Relaxed structures: Fm-3m NdSe(100) on Pm-3m MgAu(110)

5 cells of NdSe(100) on 6 of MgAu(110), with [031] along [1-10]; the film is strained by +3.6% and −2.3% in the plane and +0.1% along its normal. The learned potential PET-MAD placed the film on the substrate, for up to three pairs of terminations. DFT then relaxed up to 6 Å on each side of the interface, with the rest of the substrate held and the rest of the film rigid, and the same atoms of each slab alone.

The interface (30 Au, 30 Mg, 20 Nd and 20 Se atoms), relaxed in r2SCAN+rVV10:
100
Lattice="0 9.2018 0 -9.7599 0 0 0 0 35.84" pbc="T T F"
Mg -6.507 0 7.008
Mg -3.254 0 7.008
Mg 0 0 7.008
Mg -6.507 4.601 7.008
Mg -3.254 4.601 7.008
Mg 0 4.601 7.008
Au -8.133 2.298 7.171
Au -4.88 2.298 7.171
Au -1.626 2.298 7.171
Au -8.133 6.899 7.171
Au -4.88 6.899 7.171
Au -1.626 6.899 7.171
Au -8.136 -0.001 9.364
Au -4.883 -0.001 9.364
Au -1.63 -0.001 9.364
Mg -6.508 2.301 9.367
Mg -3.255 2.301 9.367
Mg -0.002 2.301 9.367
Au -8.136 4.6 9.364
Au -4.883 4.6 9.364
Au -1.63 4.6 9.364
Mg -6.508 6.902 9.367
Mg -3.255 6.902 9.367
Mg -0.002 6.902 9.367
Mg -6.507 0 11.659
Mg -3.253 0 11.659
Mg 0 0 11.659
Au -8.133 2.3 11.659
Au -4.88 2.3 11.659
Au -1.627 2.3 11.659
Mg -6.507 4.601 11.659
Mg -3.253 4.601 11.659
Mg 0 4.601 11.659
Au -8.133 6.901 11.659
Au -4.88 6.901 11.659
Au -1.627 6.901 11.659
Au -4.878 0.001 13.906
Au -4.877 4.607 13.892
Au -8.118 0.013 13.952
Au -1.651 0.016 13.962
Mg -9.7 2.306 13.964
Mg -6.51 2.32 14.039
Mg -3.297 2.294 13.975
Au -1.576 4.555 13.979
Au -8.188 4.676 13.969
Mg -6.472 6.923 13.974
Mg -3.245 6.899 14.035
Mg -0.06 6.924 13.972
Mg -3.312 4.429 16.142
Mg -6.452 4.793 16.128
Mg -0.002 0.03 16.189
Mg -3.271 0.148 16.25
Au -1.537 2.312 16.222
Au -8.24 6.927 16.245
Mg -6.505 9.068 16.215
Au -8.13 2.453 16.415
Au -1.636 6.819 16.425
Mg -0.012 4.626 16.498
Au -5.213 2.231 16.611
Au -4.579 6.958 16.562
Nd -1.052 1.964 19.109
Nd -8.887 7.401 19.105
Nd -6.901 3.66 19.191
Nd -3.037 5.734 19.168
Nd -4.974 0.096 19.308
Se -7.922 0.944 19.605
Se -3.949 2.896 19.631
Se -0.086 4.683 19.595
Se -5.985 6.497 19.635
Se -2.032 8.442 19.606
Se -4.974 0.096 22.427
Se -1.067 1.941 22.413
Se -6.928 3.764 22.402
Se -3.015 5.626 22.401
Se -8.88 7.448 22.41
Nd -7.907 1.002 22.535
Nd -3.995 2.863 22.535
Nd -0.092 4.694 22.538
Nd -5.949 6.529 22.534
Nd -2.042 8.387 22.536
Se -7.901 1.016 25.447
Se -3.998 2.857 25.447
Se -0.093 4.697 25.447
Se -5.949 6.537 25.447
Se -2.046 8.378 25.447
Nd -4.971 0.094 25.489
Nd -1.067 1.935 25.489
Nd -6.923 3.775 25.489
Nd -3.019 5.615 25.489
Nd -8.875 7.456 25.489
Nd -7.9 1.018 28.355
Nd -3.996 2.858 28.355
Nd -0.092 4.699 28.355
Nd -5.948 6.539 28.355
Nd -2.044 8.379 28.355
Se -4.971 0.098 28.675
Se -1.067 1.938 28.675
Se -6.923 3.779 28.675
Se -3.019 5.619 28.675
Se -8.876 7.459 28.675

The strained slab of Fm-3m NdSe(100) alone (20 Nd and 20 Se atoms), relaxed in r2SCAN+rVV10:
40
Lattice="0 9.2018 0 -9.7599 0 0 0 0 23.04" pbc="T T F"
Se -7.902 1.019 6.91
Se -3.998 2.859 6.91
Se -0.094 4.699 6.91
Se -5.95 6.54 6.91
Se -2.046 8.38 6.91
Nd -4.974 0.098 7.275
Nd -1.07 1.939 7.275
Nd -6.926 3.779 7.275
Nd -3.022 5.62 7.275
Nd -8.878 7.46 7.275
Nd -7.902 1.018 9.973
Nd -3.998 2.858 9.972
Nd -0.094 4.699 9.972
Nd -5.95 6.539 9.972
Nd -2.046 8.379 9.973
Se -4.974 0.098 10.124
Se -1.07 1.938 10.124
Se -6.926 3.778 10.124
Se -3.022 5.619 10.124
Se -8.878 7.459 10.124
Se -7.904 1.018 13.014
Se -4 2.858 13.014
Se -0.096 4.699 13.014
Se -5.952 6.539 13.014
Se -2.048 8.379 13.014
Nd -4.973 0.096 13.057
Nd -1.069 1.936 13.057
Nd -6.925 3.776 13.057
Nd -3.021 5.617 13.057
Nd -8.877 7.457 13.057
Nd -7.902 1.019 15.923
Nd -3.998 2.859 15.923
Nd -0.094 4.7 15.923
Nd -5.95 6.54 15.923
Nd -2.046 8.38 15.923
Se -4.974 0.099 16.242
Se -1.07 1.94 16.242
Se -6.926 3.78 16.242
Se -3.022 5.62 16.242
Se -8.878 7.461 16.242
